Relaxed point defects in Be2Ge2AsP3 (C2)

Each is one defect in a periodic cell, named by the atoms that it adds and removes. Nearby atoms may have rearranged, and its site needn't be the most stable one. Unless it was free, the lattice is the bulk crystal's, which may come from another functional.

One interstitial O atom (As6Be12Ge12OP18), loosely relaxed in r2SCAN:
49
Lattice="3.5369 -7.8521 4.6885 3.5369 7.8521 4.6885 -4.6647 0 9.3875" pbc="T T T"
P 1.13 -3.892 3.612
P 1.123 1.327 3.598
Be -0.522 -0.012 4.04
Be 1.748 -2.629 5.286
Be 1.701 2.604 5.264
P 0.134 -1.263 5.692
Ge 4.233 0.196 6.356
Ge 4.125 -5.14 6.484
Ge 4.112 5.284 6.456
P 2.229 -3.879 6.979
P 2.401 1.492 6.995
P 2.353 6.698 7.001
Ge 0.523 -5.279 7.532
Ge 0.644 0.048 7.561
Ge 0.588 5.28 7.557
O 3.907 -2.129 8.138
P 5.017 -1.03 8.18
P -1.181 1.317 8.323
Be 3.013 2.608 8.74
Be 2.765 -2.84 8.803
Be -2.82 -0.02 8.767
As 1.206 -6.697 9.352
As 1.099 -1.474 9.372
As 1.208 3.797 9.352
Be -0.667 -2.656 9.973
Be 5.315 0.057 10.002
Be -0.61 2.615 9.98
P -2.284 -1.304 10.433
P 3.554 1.27 10.375
P 3.556 -3.975 10.461
Ge 1.751 0.011 11.132
Ge 1.889 5.305 11.102
Ge 1.765 -5.222 11.187
P 0.043 -3.747 11.711
P 0.025 1.464 11.705
P 0.18 6.747 11.66
Ge -1.527 5.339 12.202
Ge -1.711 -5.145 12.258
Ge -1.726 0.041 12.272
P 2.331 -1.285 12.988
P 2.321 3.953 12.953
Be 0.695 -2.618 13.445
Be 0.666 2.655 13.399
As -1.073 -6.637 14.049
As -1.154 3.815 14.034
As -1.095 -1.437 14.083
Be 2.957 -0.003 14.637
P 1.367 1.435 15.032
P 1.287 -3.87 15.12

One interstitial O atom (As6Be12Ge12OP18, charge -1, atomic moments summing to 0.6 μB), loosely relaxed in r2SCAN:
49
Lattice="3.5369 -7.8521 4.6885 3.5369 7.8521 4.6885 -4.6647 0 9.3875" pbc="T T T"
P 1.084 1.359 3.682
Be -0.539 -0.009 4.078
As 3.432 -6.649 4.67
Be 1.735 -2.646 5.285
Be 1.709 2.622 5.3
P 0.087 -1.309 5.69
Ge 4.155 0.06 6.443
Ge 4.186 -5.197 6.457
Ge 4.103 5.251 6.475
P 2.379 -3.745 7.019
P 2.402 1.484 7.01
P 2.371 6.719 7.024
Ge 0.669 0.028 7.51
Ge 0.62 -5.149 7.553
Ge 0.613 5.282 7.602
P -1.05 1.388 8.123
P -1.181 -3.874 8.312
P 4.659 -1.249 8.305
P 4.606 3.943 8.333
Be 3.011 -2.59 8.731
Be 2.989 2.558 8.777
As 1.184 -6.657 9.337
Be -2.667 0.355 9.281
As 1.201 -1.417 9.379
As 1.147 3.762 9.406
Be -0.576 -2.671 9.996
Be 5.227 -0.02 9.98
Be -1.039 2.273 10.165
P 3.626 -3.837 10.393
P 3.616 1.332 10.427
P -2.246 -1.424 10.492
O -2.245 1.298 10.508
Ge 1.825 -5.14 11.081
Ge 1.828 0.062 11.189
Ge 1.768 5.318 11.165
P 0.044 -3.77 11.738
P 0.154 1.483 11.829
P 0.084 6.802 11.802
Ge -1.772 0.154 12.175
Ge -1.761 -5.177 12.28
Ge -1.684 5.372 12.275
P 2.348 -1.271 13.025
Be 0.662 -2.578 13.454
Be 0.727 2.648 13.502
As -1.157 -1.384 14.031
As -1.148 3.797 14.041
Be 2.951 -0.01 14.709
P 1.257 -3.768 15.134
P 1.295 1.358 15.117

One interstitial Co atom (As6Be12CoGe12P18, charge +3, atomic moments summing to 3.2 μB), loosely relaxed in r2SCAN:
49
Lattice="3.5369 -7.8521 4.6885 3.5369 7.8521 4.6885 -4.6647 0 9.3875" pbc="T T T"
P 1.122 -3.876 3.632
P 1.151 1.37 3.616
Be -0.451 0.007 4.04
As 3.538 -1.431 4.689
As 3.537 3.813 4.689
Be 1.721 -2.63 5.277
Be 1.732 2.596 5.298
P 0.046 -1.277 5.769
Ge 4.136 -5.159 6.459
Ge 4.115 0.058 6.483
Ge 4.156 5.294 6.483
P 2.376 -3.727 7.017
P 2.358 1.495 7.032
P 2.354 6.709 7.014
Ge 0.617 -5.147 7.52
Ge 0.598 5.226 7.51
Ge 0.591 0.083 7.608
P 4.651 -1.268 8.327
P -1.18 -3.933 8.387
P -1.21 1.358 8.36
Be 3.01 -2.627 8.749
Be 3.021 2.609 8.746
Be -2.85 0.003 8.789
As 1.209 -6.556 9.38
As 1.206 -1.427 9.382
As 1.203 3.788 9.379
Co 1.199 6.799 9.396
Be -0.601 -2.63 10.013
Be 5.258 0.004 9.972
Be -0.611 2.608 10.014
P 3.592 -3.926 10.376
P -2.238 -1.269 10.435
P 3.62 1.36 10.4
Ge 1.8 -5.147 11.241
Ge 1.821 0.086 11.155
Ge 1.82 5.219 11.251
P 0.036 -3.728 11.744
P 0.047 1.494 11.73
P 0.057 6.71 11.746
Ge -1.727 -5.155 12.306
Ge -1.706 0.057 12.279
Ge -1.741 5.294 12.275
P 2.364 -1.273 12.993
Be 0.695 -2.63 13.484
Be 0.675 2.599 13.458
As -1.125 -6.662 14.075
Be 2.86 0.015 14.719
P 1.285 -3.879 15.131
P 1.255 1.375 15.15

One interstitial Co atom (As6Be12CoGe12P18, charge +1, atomic moments summing to 1.9 μB), relaxed in r2SCAN:
49
Lattice="3.5369 -7.8521 4.6885 3.5369 7.8521 4.6885 -4.6647 0 9.3875" pbc="T T T"
P 1.131 -3.891 3.626
P 1.147 1.347 3.616
Be -0.501 0.054 4.075
Be 1.725 -2.615 5.269
Be 1.741 2.604 5.285
P 0.051 -1.278 5.766
Ge 4.126 -5.163 6.467
Ge 4.119 0.065 6.486
Ge 4.146 5.306 6.485
P 2.37 -3.731 7.014
P 2.365 1.49 7.028
P 2.353 6.714 7.037
Ge 0.615 -5.149 7.543
Ge 0.592 5.234 7.502
Ge 0.605 0.086 7.604
P 4.665 -1.272 8.321
P -1.204 1.349 8.346
P -1.186 -3.937 8.383
Be 3.006 -2.61 8.751
Be -2.848 0.011 8.778
Be 3.022 2.62 8.754
As 1.208 -6.567 9.381
As 1.206 -1.431 9.383
As 1.204 3.785 9.38
Co 1.181 6.697 9.385
Be -0.596 -2.612 10.013
Be 5.26 0.011 9.984
Be -0.611 2.618 10.01
P 3.598 -3.936 10.376
P -2.253 -1.272 10.438
P 3.617 1.35 10.414
Ge 1.798 -5.148 11.22
Ge 1.81 0.088 11.16
Ge 1.824 5.235 11.257
P 0.039 -3.734 11.749
P 0.045 1.489 11.733
P 0.06 6.713 11.723
Ge -1.718 -5.164 12.296
Ge -1.708 0.064 12.277
Ge -1.731 5.305 12.276
P 2.36 -1.28 12.995
Be 0.687 -2.617 13.496
Be 0.669 2.605 13.477
As -1.126 -6.669 14.075
As -1.126 -1.427 14.075
As -1.125 3.821 14.074
Be 2.908 0.061 14.69
P 1.28 -3.895 15.137
P 1.261 1.349 15.145

One interstitial Co atom (As6Be12CoGe12P18, atomic moments summing to 1.1 μB), loosely relaxed in r2SCAN:
49
Lattice="3.5369 -7.8521 4.6885 3.5369 7.8521 4.6885 -4.6647 0 9.3875" pbc="T T T"
P 1.148 -3.89 3.632
P 1.046 1.352 3.805
Be -0.57 -0.02 4.14
As 3.526 3.807 4.719
Be 1.74 -2.63 5.301
Be 1.716 2.646 5.383
P 0.083 -1.3 5.758
Ge 4.141 0.071 6.482
Ge 4.134 5.33 6.489
Ge 4.13 -5.234 6.58
P 2.374 -3.754 7.04
P 2.389 1.479 7.063
P 2.366 6.733 7.06
Ge 0.602 -5.162 7.599
Ge 0.631 0.054 7.583
Ge 0.595 5.333 7.599
P -1.218 -3.883 8.34
P 4.673 -1.272 8.319
P -1.179 1.347 8.262
Be -2.848 -0.049 8.676
Be 3.019 -2.606 8.767
Be 3.048 2.612 8.778
As 1.177 -6.658 9.391
As 1.207 -1.439 9.379
As 1.252 3.823 9.359
Be -0.517 2.681 9.933
Be -0.615 -2.588 9.99
Be 5.265 -0.022 10.008
Co -2.183 1.33 10.25
P 3.614 -3.852 10.445
P -2.264 -1.219 10.439
P 3.614 1.344 10.447
P -2.267 3.908 10.438
Ge 1.801 -5.136 11.148
Ge 1.778 0.072 11.165
Ge 1.808 5.295 11.179
P 0.035 -3.734 11.72
P -0.002 1.498 11.71
P 0.018 6.69 11.687
Ge -1.706 -5.162 12.286
Ge -1.731 5.267 12.289
Ge -1.804 0.127 12.355
P 2.312 -1.261 13.02
Be 0.678 -2.638 13.464
Be 0.657 2.637 13.47
As -1.117 -6.681 14.085
As -1.121 -1.438 14.081
Be 2.907 0.01 14.673
P 1.277 1.349 15.128

One interstitial Co atom (As6Be12CoGe12P18, charge +2, atomic moments summing to 2.6 μB), relaxed in r2SCAN:
49
Lattice="3.5369 -7.8521 4.6885 3.5369 7.8521 4.6885 -4.6647 0 9.3875" pbc="T T T"
P 1.128 -3.89 3.63
P 1.141 1.371 3.621
Be -0.47 0.032 4.057
As 3.538 -6.672 4.688
Be 1.718 -2.627 5.273
Be 1.741 2.6 5.296
P 0.049 -1.274 5.759
Ge 4.125 -5.162 6.461
Ge 4.125 0.061 6.478
Ge 4.148 5.296 6.485
P 2.37 -3.728 7.017
P 2.367 1.488 7.025
P 2.352 6.713 7.035
Ge 0.604 -5.147 7.533
Ge 0.598 5.222 7.524
Ge 0.602 0.08 7.604
P 4.665 -1.265 8.318
P -1.204 1.35 8.35
P -1.196 -3.922 8.383
Be 3.03 2.606 8.747
Be 3.008 -2.614 8.751
Be -2.845 0 8.777
As 1.205 -6.549 9.382
As 1.206 -1.432 9.382
As 1.205 3.764 9.381
Co 1.202 6.782 9.385
Be -0.598 -2.613 10.013
Be 5.256 -0.001 9.986
Be -0.619 2.606 10.017
P 3.607 -3.921 10.378
P -2.256 -1.265 10.443
P 3.616 1.351 10.411
Ge 1.809 -5.145 11.23
Ge 1.81 0.082 11.159
Ge 1.816 5.221 11.238
P 0.04 -3.728 11.744
P 0.043 1.488 11.736
P 0.058 6.711 11.726
Ge -1.712 -5.163 12.302
Ge -1.713 0.061 12.283
Ge -1.737 5.296 12.276
P 2.361 -1.273 13.002
Be 0.692 -2.627 13.49
Be 0.669 2.601 13.467
As -1.127 -1.429 14.075
As -1.127 3.821 14.074
Be 2.879 0.033 14.706
P 1.283 -3.89 15.131
P 1.267 1.373 15.141

One interstitial Co atom (As16Be32CoGe32P48, charge -1), loosely relaxed in r2SCAN:
129
Lattice="4.6647 10.4694 -9.3875 -4.6647 10.4694 9.3875 9.4062 10.4694 4.6832" pbc="T T T"
P 3.503 9.346 -7.026
P 5.802 11.818 -5.735
Be 4.15 10.478 -5.288
Be 10.053 18.4 -5.215
As 2.348 6.427 -4.662
As 2.336 11.653 -4.686
As 8.193 14.28 -4.7
Be 6.393 13.106 -4.075
Be 12.276 20.971 -4.073
P 4.737 9.201 -3.62
P 4.727 14.439 -3.629
P 10.615 17.062 -3.611
Ge 2.921 13.155 -2.897
Ge 8.798 15.771 -2.907
Ge 2.949 7.901 -2.842
P 1.178 4.106 -2.351
P 1.174 9.338 -2.333
P 7.038 11.97 -2.342
P 1.166 14.581 -2.339
P 7.039 17.197 -2.347
Ge 5.29 10.536 -1.781
Ge 5.281 15.776 -1.789
Ge 11.157 18.392 -1.765
P 3.476 11.82 -1.055
P 9.347 14.443 -1.059
P 3.473 17.058 -1.056
P 9.344 19.676 -1.051
P 3.525 6.505 -1.01
Be 1.835 5.21 -0.596
Be 1.813 10.483 -0.603
Be 7.689 13.105 -0.608
Be 1.813 15.72 -0.605
Be 7.682 18.339 -0.61
Be 7.687 23.569 -0.597
As 0.006 1.196 0.02
As 0.025 6.405 0.007
As 5.865 9.019 0.002
As 0.004 11.659 0.002
As 5.874 14.276 0.003
As 0.003 16.896 -0.001
As 5.872 19.514 -0.001
Be 4.065 13.097 0.614
Be 9.938 15.719 0.607
Be 4.062 18.341 0.611
Be 9.935 20.95 0.618
Be 4.066 7.844 0.654
P 2.403 3.918 1.042
Co 4.207 5.416 0.951
P 2.403 9.193 1.051
P 8.272 11.821 1.058
P 2.406 14.437 1.062
P 8.274 17.057 1.056
P 2.401 19.679 1.055
P 8.277 22.291 1.064
Ge 0.602 2.699 1.812
Ge 0.596 7.917 1.794
Ge 6.468 10.53 1.784
Ge 0.596 13.155 1.794
Ge 6.47 15.776 1.794
Ge 0.595 18.397 1.791
Ge 6.463 21.014 1.791
P 4.71 11.954 2.347
P 4.707 17.199 2.345
P 4.705 22.445 2.333
P -1.173 4.111 2.359
P 4.719 6.878 2.471
Ge 2.943 5.346 2.927
Ge 2.952 10.524 2.897
Ge 8.828 13.154 2.901
Ge 2.948 15.778 2.903
Ge 8.825 18.385 2.907
Ge 2.946 21.023 2.896
Ge 8.804 23.639 2.904
P 1.113 6.591 3.646
P 7.035 9.233 3.649
P 1.148 11.81 3.632
P 7.016 14.434 3.632
P 1.141 17.06 3.634
P 7.015 19.673 3.632
P 6.995 24.927 3.612
Be -0.532 5.252 4.091
Be -0.518 10.48 4.079
Be 5.353 13.1 4.081
Be -0.525 15.719 4.069
Be 5.353 18.341 4.079
Be 5.343 23.587 4.07
As -2.336 6.428 4.705
As 3.538 9.057 4.722
As 3.543 14.276 4.692
As 3.542 19.517 4.683
Be 1.726 7.866 5.305
Be 1.735 13.089 5.294
Be 7.61 15.715 5.3
Be 1.735 18.343 5.3
Be 7.596 20.959 5.298
Be 7.595 26.189 5.287
P 0.068 14.413 5.698
P 5.955 17.06 5.742
P 5.934 22.301 5.738
P 0.075 9.207 5.751
P 5.941 11.829 5.757
Ge -1.734 7.93 6.488
Ge 4.132 10.558 6.501
Ge -1.733 13.152 6.471
Ge 4.149 15.778 6.479
Ge 4.129 21.017 6.477
P -3.496 9.346 7.043
P 2.392 17.199 7.024
P 8.24 19.81 7.027
P 8.242 25.051 7.02
P 2.369 11.977 7.053
Ge 0.638 15.756 7.529
Ge 0.612 10.546 7.595
Ge 6.478 13.163 7.603
Ge 6.481 18.395 7.593
Ge 6.485 23.63 7.587
P -1.199 11.818 8.318
P 4.67 14.445 8.335
P 4.672 19.678 8.32
Be -2.859 10.49 8.776
Be 3.019 18.335 8.767
As 1.191 14.264 9.335
As 7.075 22.121 9.369
Be -0.615 13.101 9.981
Be 5.261 15.726 10
Be 5.266 20.954 9.99
P 3.604 17.055 10.429
Ge 1.762 15.842 11.19
Ge 4.149 18.393 12.276
